Relaxed crystal structures

La4O4Se3 (Amm2), relaxed in HSE06:
{"group": "Amm2", "cell": {"a": 8.538, "b": 4.094, "c": 13.244}, "sites": [["La", "2a", 0, 0, 0.622], ["La", "2b", 0.5, 0, 0.6059], ["La", "4c", 0.2371, 0, 0.9389], ["O", "2a", 0, 0, 0.0353], ["O", "2b", 0.5, 0, 1.0094], ["O", "4c", 0.2442, 0, 0.5339], ["Se", "2a", 0, 0, 0.3099], ["Se", "4c", 0.3551, 0, 0.2674]]}

Ag2SeO4 (Fddd), relaxed in HSE06:
{"group": "Fddd", "origin": 2, "cell": {"a": 6.052, "b": 12.791, "c": 11.093}, "sites": [["Se", "8a", 0.125, 0.125, 0.125], ["Ag", "16g", 0.125, 0.125, 0.4328], ["O", "32h", 0.9709, 0.0519, 0.2135]]}

LaScSe3 (Pnma), relaxed in HSE06:
{"group": "Pnma", "cell": {"a": 7.533, "b": 10.043, "c": 6.824}, "sites": [["La", "4c", 0.1011, 0.25, 0.9611], ["Sc", "4b", 0, 0, 0.5], ["Se", "4c", 0.4684, 0.25, 0.1241], ["Se", "8d", 0.3135, 0.0595, 0.6773]]}

La2Se3 (Pnma), relaxed in HSE06:
{"group": "Pnma", "cell": {"a": 7.934, "b": 4.297, "c": 16.503}, "sites": [["La", "4c", 0.7658, 0.25, 0.5435], ["La", "4c", 0.1417, 0.25, 0.2048], ["Se", "4c", 0.0082, 0.25, 0.3905], ["Se", "4c", 0.8742, 0.25, 0.9325], ["Se", "4c", 0.648, 0.25, 0.7196]]}

La2Se2S (Pnma), relaxed in HSE06:
{"group": "Pnma", "cell": {"a": 7.856, "b": 4.218, "c": 16.321}, "sites": [["La", "4c", 0.761, 0.25, 0.5463], ["La", "4c", 0.1397, 0.25, 0.2099], ["Se", "4c", 0.0061, 0.25, 0.3897], ["Se", "4c", 0.8733, 0.25, 0.9301], ["S", "4c", 0.6531, 0.25, 0.7187]]}

La2SeS2 (Pnma), relaxed in HSE06:
{"group": "Pnma", "cell": {"a": 7.605, "b": 4.2, "c": 16.457}, "sites": [["La", "4c", 0.7687, 0.25, 0.5438], ["La", "4c", 0.1609, 0.25, 0.1934], ["S", "4c", 0.0094, 0.25, 0.3961], ["S", "4c", 0.8713, 0.25, 0.9366], ["Se", "4c", 0.6348, 0.25, 0.72]]}

La2SeS2 (Pnma), relaxed in HSE06:
{"group": "Pnma", "cell": {"a": 7.704, "b": 4.217, "c": 16.061}, "sites": [["La", "4c", 0.7725, 0.25, 0.5476], ["La", "4c", 0.1427, 0.25, 0.2087], ["S", "4c", 0.0118, 0.25, 0.3898], ["Se", "4c", 0.8708, 0.25, 0.9315], ["S", "4c", 0.6504, 0.25, 0.72]]}

LaLuSe3 (Cmcm), relaxed in HSE06:
{"group": "Cmcm", "cell": {"a": 4.073, "b": 13.162, "c": 9.987}, "sites": [["La", "4c", 0, 0.7476, 0.25], ["Lu", "4a", 0, 0, 0], ["Se", "4c", 0, 0.0844, 0.25], ["Se", "8f", 0, 0.3578, 0.0604]]}

La2Se3 (Pnma), relaxed in HSE06:
{"group": "Pnma", "cell": {"a": 11.657, "b": 4.274, "c": 11.322}, "sites": [["La", "4c", 0.9916, 0.25, 0.3134], ["La", "4c", 0.308, 0.25, 0.5064], ["Se", "4c", 0.0467, 0.25, 0.8738], ["Se", "4c", 0.8791, 0.25, 0.555], ["Se", "4c", 0.2295, 0.25, 0.2012]]}

La4O4Te3 (Amm2), relaxed in HSE06:
{"group": "Amm2", "cell": {"a": 8.958, "b": 4.176, "c": 13.727}, "sites": [["La", "2a", 0, 0, 0.622], ["La", "2b", 0.5, 0, 0.6055], ["La", "4c", 0.2385, 0, 0.9552], ["O", "2a", 0, 0, 0.0445], ["O", "2b", 0.5, 0, 0.0179], ["O", "4c", 0.2445, 0, 0.5403], ["Te", "2a", 0, 0, 0.3208], ["Te", "4c", 0.3407, 0, 0.2714]]}

La2Se2S (Pnma), relaxed in HSE06:
{"group": "Pnma", "cell": {"a": 7.737, "b": 4.285, "c": 16.421}, "sites": [["La", "4c", 0.7787, 0.25, 0.5465], ["La", "4c", 0.1535, 0.25, 0.1996], ["S", "4c", 0.0099, 0.25, 0.3928], ["Se", "4c", 0.8708, 0.25, 0.9355], ["Se", "4c", 0.6402, 0.25, 0.7209]]}

La2SeS2 (Pnma), relaxed in HSE06:
{"group": "Pnma", "cell": {"a": 11.256, "b": 4.178, "c": 11.189}, "sites": [["La", "4c", 0.9888, 0.25, 0.3078], ["La", "4c", 0.3143, 0.25, 0.5132], ["S", "4c", 0.0498, 0.25, 0.8734], ["Se", "4c", 0.8776, 0.25, 0.5563], ["S", "4c", 0.2241, 0.25, 0.1952]]}

La2SeS2 (Pnma), relaxed in HSE06:
{"group": "Pnma", "cell": {"a": 11.441, "b": 4.127, "c": 11.004}, "sites": [["La", "4c", 0.9936, 0.25, 0.3177], ["La", "4c", 0.312, 0.25, 0.4983], ["S", "4c", 0.0431, 0.25, 0.8725], ["S", "4c", 0.8792, 0.25, 0.5544], ["Se", "4c", 0.2314, 0.25, 0.2022]]}

La2SeS2 (Pnma), relaxed in HSE06:
{"group": "Pnma", "cell": {"a": 11.269, "b": 4.201, "c": 11.066}, "sites": [["La", "4c", 0.9943, 0.25, 0.3169], ["La", "4c", 0.3031, 0.25, 0.5126], ["Se", "4c", 0.0501, 0.25, 0.8727], ["S", "4c", 0.8817, 0.25, 0.5545], ["S", "4c", 0.2288, 0.25, 0.1976]]}
